Relaxed structures: Fm-3m Rh(100) on Pm-3m LaPd3(100)

5 cells of Rh(100) on 2 of LaPd3(100), with [031] along [011]; the film is strained by −1.4% and −1.4% in the plane and +1.3% along its normal. The learned potential PET-MAD placed the film on the substrate, for up to three pairs of terminations. DFT then relaxed up to 6 Å on each side of the interface, with the rest of the substrate held and the rest of the film rigid, and the same atoms of each slab alone.

The interface (La6Pd18Rh35), relaxed in r2SCAN+rVV10:
59
Lattice="4.1837 4.1837 0 -4.1837 4.1837 0 0 0 38.4" pbc="T T F"
La 0 0.001 7.226
La 0 4.184 7.226
Pd -2.092 6.271 7.609
Pd 2.091 6.271 7.609
Pd 0.001 2.091 9.431
Pd -2.092 4.181 9.43
Pd 2.091 4.181 9.43
Pd 0.001 6.275 9.431
Pd 2.089 2.091 11.545
Pd 2.089 6.274 11.545
La -0.005 4.182 11.56
La 4.179 4.182 11.56
Pd -0.005 2.143 13.614
Pd -2.044 4.184 13.614
Pd 2.035 4.181 13.614
Pd -0.003 6.222 13.614
Pd 2.088 2.09 15.474
Pd 2.087 6.274 15.474
La 4.179 4.183 15.612
La -0.005 4.183 16.287
Pd -0.804 1.756 17.88
Pd 2.42 3.385 17.879
Pd -2.432 4.981 17.879
Pd 0.792 6.609 17.879
Rh 4.178 4.183 19.848
Rh 0.818 2.519 19.878
Rh -1.67 3.358 19.878
Rh 1.658 5.008 19.878
Rh -0.831 5.847 19.878
Rh -0.006 4.183 21.743
Rh -0.839 1.669 21.751
Rh 2.508 3.35 21.751
Rh -2.52 5.016 21.751
Rh 0.827 6.697 21.751
Rh 0.828 2.509 23.659
Rh -1.68 3.349 23.659
Rh 4.177 4.183 23.674
Rh 1.668 5.018 23.659
Rh -0.841 5.857 23.659
Rh -0.843 1.673 25.582
Rh 2.504 3.346 25.582
Rh -0.006 4.183 25.582
Rh -2.517 5.02 25.582
Rh 0.83 6.694 25.582
Rh 0.831 2.51 27.499
Rh -1.679 3.346 27.499
Rh 4.178 4.183 27.499
Rh 1.668 5.02 27.499
Rh -0.842 5.857 27.499
Rh -0.842 1.67 29.41
Rh 2.505 3.344 29.41
Rh -0.005 4.181 29.41
Rh -2.516 5.017 29.41
Rh 0.831 6.691 29.41
Rh 0.834 2.507 31.254
Rh -1.677 3.344 31.254
Rh 4.181 4.181 31.254
Rh 1.67 5.017 31.254
Rh -0.84 5.854 31.254

The strained slab of Fm-3m Rh(100) alone (Rh35), relaxed in r2SCAN+rVV10:
35
Lattice="4.1837 4.1837 0 -4.1837 4.1837 0 0 0 25.6" pbc="T T F"
Rh 0.832 2.51 7.129
Rh -1.678 3.346 7.129
Rh 4.178 4.182 7.128
Rh 1.667 5.018 7.128
Rh -0.842 5.857 7.129
Rh -0.844 1.672 8.972
Rh 2.503 3.346 8.974
Rh -0.007 4.182 8.975
Rh -2.518 5.019 8.972
Rh 0.83 6.692 8.974
Rh 0.828 2.51 10.886
Rh -1.682 3.347 10.886
Rh 4.175 4.184 10.887
Rh 1.666 5.021 10.886
Rh -0.845 5.857 10.886
Rh -0.845 1.675 12.801
Rh 2.502 3.349 12.801
Rh -0.008 4.185 12.801
Rh -2.519 5.022 12.801
Rh 0.828 6.696 12.801
Rh 0.829 2.512 14.717
Rh -1.681 3.349 14.717
Rh 4.176 4.185 14.717
Rh 1.666 5.022 14.717
Rh -0.844 5.859 14.717
Rh -0.844 1.673 16.628
Rh 2.503 3.346 16.628
Rh -0.007 4.183 16.628
Rh -2.518 5.019 16.628
Rh 0.829 6.693 16.628
Rh 0.832 2.509 18.472
Rh -1.679 3.346 18.472
Rh 4.179 4.183 18.472
Rh 1.668 5.019 18.472
Rh -0.842 5.856 18.472

The interface (La6Pd18Rh35), relaxed in r2SCAN+rVV10:
59
Lattice="4.1837 4.1837 0 -4.1837 4.1837 0 0 0 38.4" pbc="T T F"
Pd -0.004 2.089 7.15
Pd -2.095 4.179 7.149
Pd 2.089 4.179 7.149
Pd -0.004 6.273 7.15
La 0 -0.001 9.068
La 0 4.183 9.068
Pd 2.09 2.09 9.171
Pd 2.09 6.274 9.171
Pd 0.002 2.092 11.229
Pd -2.092 4.183 11.228
Pd 2.091 4.183 11.228
Pd 0.002 6.276 11.229
La 0 0.001 13.286
Pd -2.092 2.093 13.297
Pd 2.092 2.093 13.297
La 0 4.184 13.283
Pd 0 2.102 15.371
Pd -2.085 4.186 15.37
Pd 2.084 4.187 15.371
Pd -0.001 6.271 15.37
Pd -2.09 2.096 17.365
Pd 2.088 2.096 17.365
La 0 0.001 17.482
La -0.001 4.19 17.538
Rh 0.833 2.506 19.85
Rh -1.704 3.357 19.85
Rh 1.683 5.043 19.851
Rh -0.853 5.892 19.851
Rh -0.012 0.017 20.038
Rh -0.011 4.2 21.699
Rh -0.847 1.721 21.785
Rh 2.468 3.364 21.785
Rh -2.49 5.035 21.785
Rh 0.824 6.679 21.785
Rh -0.011 0.016 23.672
Rh 0.819 2.527 23.688
Rh -1.684 3.37 23.689
Rh 1.662 5.031 23.688
Rh -0.842 5.873 23.688
Rh -0.848 1.69 25.604
Rh 2.499 3.364 25.604
Rh -0.011 4.2 25.604
Rh -2.522 5.037 25.604
Rh 0.825 6.71 25.604
Rh -0.01 0.016 27.52
Rh 0.826 2.527 27.52
Rh -1.684 3.363 27.52
Rh 1.663 5.037 27.52
Rh -0.847 5.874 27.52
Rh -0.847 1.687 29.431
Rh 2.5 3.361 29.431
Rh -0.01 4.198 29.431
Rh -2.521 5.034 29.431
Rh 0.826 6.708 29.431
Rh -0.008 0.014 31.275
Rh 0.829 2.524 31.275
Rh -1.682 3.361 31.275
Rh 1.665 5.034 31.275
Rh -0.845 5.871 31.275
